Relaxed structures: R-3m As(0001) on I4/mcm Fe2B(101)

7 cells of As(0001) on 5 of Fe2B(101), with [10-10] along [10-1]; the film is strained by +1.3% and −3.6% in the plane and +2.8% along its normal. The learned potential PET-MAD placed the film on the substrate, for up to three pairs of terminations. DFT then relaxed up to 6 Å on each side of the interface, with the rest of the substrate held and the rest of the film rigid, and the same atoms of each slab alone.

The strained slab of R-3m As(0001) alone (As56), relaxed in r2SCAN+rVV10:
56
Lattice="5.2391 4.028 0 -10.3618 8.0561 0 0 0 26.88" pbc="T T F"
As 0.734 2.133 7.064
As -5.203 4.434 7.06
As -1.477 5.009 7.061
As 2.248 5.585 7.063
As -7.416 7.312 7.061
As -3.69 7.886 7.06
As -5.902 10.765 7.062
As -1.257 2.892 8.379
As 2.469 3.467 8.379
As -3.469 5.769 8.376
As 0.256 6.345 8.377
As -9.406 8.07 8.377
As -5.681 8.646 8.376
As -1.955 9.221 8.375
As -3.341 3.576 10.963
As 0.385 4.151 10.963
As 4.11 4.727 10.963
As -5.553 6.453 10.963
As -1.828 7.028 10.963
As -7.766 9.33 10.963
As -4.04 9.905 10.963
As 0.596 2.024 12.257
As -5.342 4.326 12.257
As -1.616 4.901 12.257
As 2.109 5.476 12.257
As -7.554 7.203 12.257
As -3.828 7.778 12.257
As -6.04 10.655 12.257
As -1.375 2.799 14.632
As 2.35 3.374 14.632
As -3.587 5.676 14.632
As 0.138 6.252 14.632
As -9.525 7.978 14.632
As -5.799 8.553 14.632
As -2.074 9.129 14.632
As -3.372 3.551 15.931
As 0.354 4.126 15.931
As 4.08 4.702 15.931
As -5.584 6.428 15.931
As -1.858 7.003 15.931
As -7.796 9.305 15.931
As -4.07 9.881 15.931
As 0.492 1.946 18.592
As -5.446 4.248 18.592
As -1.72 4.824 18.592
As 2.006 5.399 18.592
As -7.658 7.125 18.592
As -3.932 7.701 18.592
As -6.144 10.578 18.592
As -1.5 2.706 19.906
As 2.225 3.281 19.906
As -3.712 5.583 19.906
As 0.013 6.159 19.906
As -9.65 7.885 19.906
As -5.924 8.46 19.906
As -2.199 9.036 19.906
